Relaxed structures: LaOI on WSi2N4

In the stack, the two sheets are strained by up to about 3% to share a cell.

The stack (I10La10N48O10Si24W12), relaxed in r2SCAN+rVV10:
114
Lattice="5.8215 0 0 -2.9107 14.8388 0 0 0 30.6879" pbc="T T F"
N 1.456 0.833 6.996
N 4.367 0.833 6.996
N 0.001 3.306 6.996
N 2.911 3.306 6.996
N 1.456 5.779 6.996
N 4.367 5.779 6.995
N 0.001 8.252 6.996
N 2.911 8.252 6.996
N -1.455 10.726 6.996
N 1.456 10.726 6.996
N 0.001 13.198 6.996
N 2.911 13.198 6.995
Si 0.001 1.648 7.493
Si 2.911 1.648 7.493
Si 1.456 4.12 7.493
Si 4.366 4.12 7.492
Si 0 6.594 7.492
Si 2.911 6.594 7.492
Si -1.455 9.067 7.493
Si 1.456 9.067 7.493
Si 0 11.54 7.493
Si 2.911 11.54 7.492
Si -1.455 14.013 7.492
Si 1.456 14.013 7.492
N -0.001 1.646 9.226
N 2.91 1.646 9.226
N 1.455 4.119 9.226
N 4.366 4.119 9.226
N 0 6.591 9.225
N 2.91 6.591 9.225
N -1.456 9.065 9.226
N 1.455 9.065 9.226
N 0 11.538 9.225
N 2.911 11.538 9.225
N -1.456 14.011 9.225
N 1.455 14.011 9.225
W 1.455 2.466 10.485
W 4.366 2.466 10.485
W 0 4.939 10.485
W 2.911 4.939 10.485
W 1.455 7.412 10.485
W 4.366 7.412 10.485
W 0 9.886 10.485
W 2.91 9.885 10.485
W -1.455 12.358 10.485
W 1.455 12.359 10.485
W 0 14.832 10.485
W 2.91 14.832 10.485
N -0.001 1.645 11.744
N 2.911 1.646 11.745
N 1.455 4.118 11.744
N 4.366 4.118 11.745
N 0 6.592 11.745
N 2.91 6.592 11.744
N -1.455 9.064 11.743
N 1.455 9.065 11.746
N 0.001 11.538 11.744
N 2.909 11.538 11.743
N -1.455 14.01 11.743
N 1.455 14.011 11.746
Si 0 1.647 13.477
Si 2.91 1.647 13.478
Si 1.456 4.12 13.477
Si 4.366 4.121 13.479
Si 0.001 6.594 13.478
Si 2.911 6.594 13.478
Si -1.455 9.066 13.475
Si 1.455 9.066 13.479
Si 0 11.54 13.477
Si 2.911 11.54 13.476
Si -1.455 14.012 13.475
Si 1.456 14.013 13.48
N 1.455 0.831 13.966
N 4.366 0.833 13.977
N 0.001 3.305 13.973
N 2.911 3.306 13.974
N 1.456 5.778 13.975
N 4.366 5.781 13.97
N -0.001 8.252 13.975
N 2.912 8.253 13.971
N -1.456 10.725 13.962
N 1.456 10.725 13.978
N 0 13.198 13.975
N 2.913 13.198 13.969
I 1.766 1.657 17.521
I 4.676 4.62 17.52
I 1.764 7.589 17.519
I -1.144 10.556 17.524
I 1.764 13.526 17.52
La 4.676 1.654 19.415
La 1.766 4.623 19.415
La -1.145 7.59 19.417
La 1.765 10.557 19.416
La -1.145 13.525 19.417
O 0.309 0.17 20.601
O 3.22 0.17 20.601
O 0.31 3.138 20.602
O 3.22 3.138 20.602
O 0.309 6.105 20.601
O 3.22 6.105 20.601
O 0.31 9.073 20.602
O 3.22 9.073 20.602
O 0.31 12.041 20.602
O 3.22 12.041 20.601
La 1.765 1.654 21.786
La 4.676 4.622 21.786
La 1.765 7.589 21.786
La -1.146 10.557 21.785
La 1.765 13.525 21.786
I 4.676 1.654 23.684
I 1.765 4.622 23.684
I -1.146 7.59 23.684
I 1.765 10.558 23.684
I -1.146 13.525 23.684
